Relaxed crystal structures

Cs2HAsO4·2H2O (P21/c), relaxed in r2SCAN+rVV10:
{"group": "P2_1/c", "cell": {"a": 7.621, "b": 14.285, "c": 8.037, "beta": 117.01}, "sites": [["Cs", "4e", 0.2414, 0.2318, 0.2457], ["Cs", "4e", 0.2486, 0.5805, 0.7522], ["H", "4e", 0.1475, 0.0793, 0.4538], ["H", "4e", 0.182, 0.0272, 0.8784], ["H", "4e", 0.276, 0.7365, 0.4878], ["H", "4e", 0.3224, 0.0294, 0.6233], ["H", "4e", 0.355, 0.0776, 0.0495], ["As", "4e", 0.2466, 0.6393, 0.24], ["O", "4e", 0.0727, 0.5748, 0.2593], ["O", "4e", 0.1455, 0.716, 0.063], ["O", "4e", 0.217, 0.0846, 0.9552], ["O", "4e", 0.2852, 0.0874, 0.5487], ["O", "4e", 0.3696, 0.7048, 0.4459], ["O", "4e", 0.4271, 0.5756, 0.2318]]}

CaHAsO4·2H2O (Cc), relaxed in r2SCAN+rVV10:
{"group": "Ia", "cell": {"a": 5.922, "b": 15.32, "c": 6.133, "beta": 114.7}, "sites": [["Ca", "4a", 0.5, 0.3286, 0.25], ["As", "4a", 0.0039, 0.3247, 0.7694], ["O", "4a", 1.0122, 0.374, 0.5137], ["O", "4a", 0.7235, 0.2792, 0.6622], ["O", "4a", 0.0657, 0.3988, 0.9867], ["O", "4a", 0.235, 0.2506, 0.876], ["O", "4a", 0.5072, 0.4466, 0.4987], ["O", "4a", 0.6123, 0.4263, -0.0005], ["H", "4a", 1.1069, 0.3344, 0.4518], ["H", "4a", 0.5145, 0.4337, 0.6572], ["H", "4a", 0.5071, 0.5101, 0.4876], ["H", "4a", 0.7824, 0.415, 1.0148], ["H", "4a", 0.5981, 0.4905, 0.0012]]}

LiH2AsO4 (Fdd2), relaxed in r2SCAN+rVV10:
{"group": "Fdd2", "cell": {"a": 6.256, "b": 6.169, "c": 17.42}, "sites": [["Li", "8a", 0, 0, 0.499], ["As", "8a", 0, 0, -0.002], ["O", "16b", 0.2248, 0.0024, 0.0549], ["O", "16b", 0.006, -0.226, -0.0539], ["H", "16b", 0.2146, 0.0221, 0.1143]]}

Ni2H3AsO6 (Cm), relaxed in r2SCAN+rVV10:
{"group": "Cm", "cell": {"a": 5.132, "b": 8.928, "c": 4.824, "beta": 111.87}, "sites": [["Ni", "4b", -0.001, 0.3331, -0.004], ["As", "2a", -0.008, 0, -0.0213], ["O", "2a", 0.3855, 0, 0.2212], ["O", "4b", -0.0743, 0.1526, 0.2219], ["O", "2a", -0.3819, 0, -0.2186], ["O", "4b", 0.0752, 0.1509, -0.2194], ["H", "2a", 0.4687, 0, 0.4512], ["H", "4b", -0.0059, 0.1438, 0.4517]]}

GeH3AsO6 (P63), relaxed in r2SCAN+rVV10:
{"group": "P6_3", "cell": {"a": 4.972, "c": 8.966}, "sites": [["Ge", "2a", 0, 0, -0.007], ["As", "2b", "1/3", "2/3", -0.0095], ["O", "6c", 0.2971, 0.3413, 0.1113], ["O", "6c", 0.0523, 0.3411, -0.1135], ["H", "6c", 0.3295, 0.3428, 0.2247]]}

MnH3AsO6 (P63), relaxed in r2SCAN+rVV10:
{"group": "P6_3", "cell": {"a": 4.957, "c": 8.966}, "sites": [["Mn", "2a", 0, 0, -0.007], ["As", "2b", "1/3", "2/3", -0.0081], ["O", "6c", 0.3072, 0.3443, 0.1088], ["O", "6c", 0.0528, 0.3391, -0.1145], ["H", "6c", 0.33, 0.3444, 0.2223]]}

LiH2AsO4 (Ama2), relaxed in r2SCAN+rVV10:
{"group": "Ama2", "cell": {"a": 6.527, "b": 8.003, "c": 5.921}, "sites": [["Li", "4a", 0, 0, 0], ["H", "8c", 0.0703, 0.1805, 0.4498], ["As", "4b", 0.25, 0.3873, 0.0593], ["O", "4b", 0.25, 0.0375, 0.3619], ["O", "4b", 0.25, 0.4553, 0.3222], ["O", "8c", 0.0444, 0.2542, 0.0177]]}

MnH3AsO6 (P63), relaxed in r2SCAN+rVV10:
{"group": "P6_3", "cell": {"a": 4.947, "c": 9.09}, "sites": [["Mn", "2b", "1/3", "2/3", -0.007], ["As", "2b", "2/3", "1/3", -0.0091], ["O", "6c", 0.6456, 0.0113, 0.1074], ["O", "6c", 0.3867, 0.0046, -0.1141], ["H", "6c", 0.6358, 0.0131, 0.2196]]}

MnH3AsO6 (P63), relaxed in r2SCAN:
{"group": "P6_3", "cell": {"a": 4.969, "c": 9.143}, "sites": [["Mn", "2b", "1/3", "2/3", -0.007], ["As", "2b", "2/3", "1/3", -0.0092], ["O", "6c", 0.6444, 0.0116, 0.1073], ["O", "6c", 0.3892, 0.0046, -0.1133], ["H", "6c", 0.6349, 0.0139, 0.2181]]}

MnH3AsO6 (P1), relaxed in r2SCAN+rVV10:
{"group": "P1", "cell": {"a": 4.946, "b": 4.958, "c": 4.861, "alpha": 99.47, "beta": 67.97, "gamma": 119.93}, "sites": [["Mn", "1a", 0.005, 0, -0.014], ["As", "1a", 0.3392, 0.6655, -0.0167], ["O", "1a", 0.2213, 0.3376, 0.2192], ["O", "1a", 0.5715, 0.9583, 0.2155], ["O", "1a", 0.9495, 0.6822, 0.2164], ["O", "1a", 0.1429, 0.3454, -0.2295], ["O", "1a", 0.7504, 0.7206, -0.2281], ["O", "1a", 0.3733, 0.9515, -0.2298], ["H", "1a", 0.1883, 0.349, 0.4394], ["H", "1a", 0.4821, 0.9477, 0.4443], ["H", "1a", 0.8756, 0.6876, 0.4431]]}

MnH3AsO6 (P21), relaxed in r2SCAN+rVV10:
{"group": "P2_1", "cell": {"a": 4.786, "b": 5.726, "c": 7.857, "beta": 104.02}, "sites": [["Mn", "2a", -0.0053, 0, 0.005], ["As", "2a", 0.1296, 0.2612, 0.3449], ["O", "2a", 0.2245, 0.2433, -0.0577], ["O", "2a", -0.2221, 0.2567, 0.0431], ["O", "2a", 0.1881, 0.0092, 0.2478], ["O", "2a", 0.2253, 0.4903, 0.2352], ["O", "2a", 0.3231, 0.2697, 0.5574], ["O", "2a", -0.2, 0.2955, 0.3931], ["H", "2a", 0.4412, 0.2454, -0.0127], ["H", "2a", -0.3286, 0.3736, 0.294], ["H", "2a", 0.5321, 0.2691, 0.5747]]}
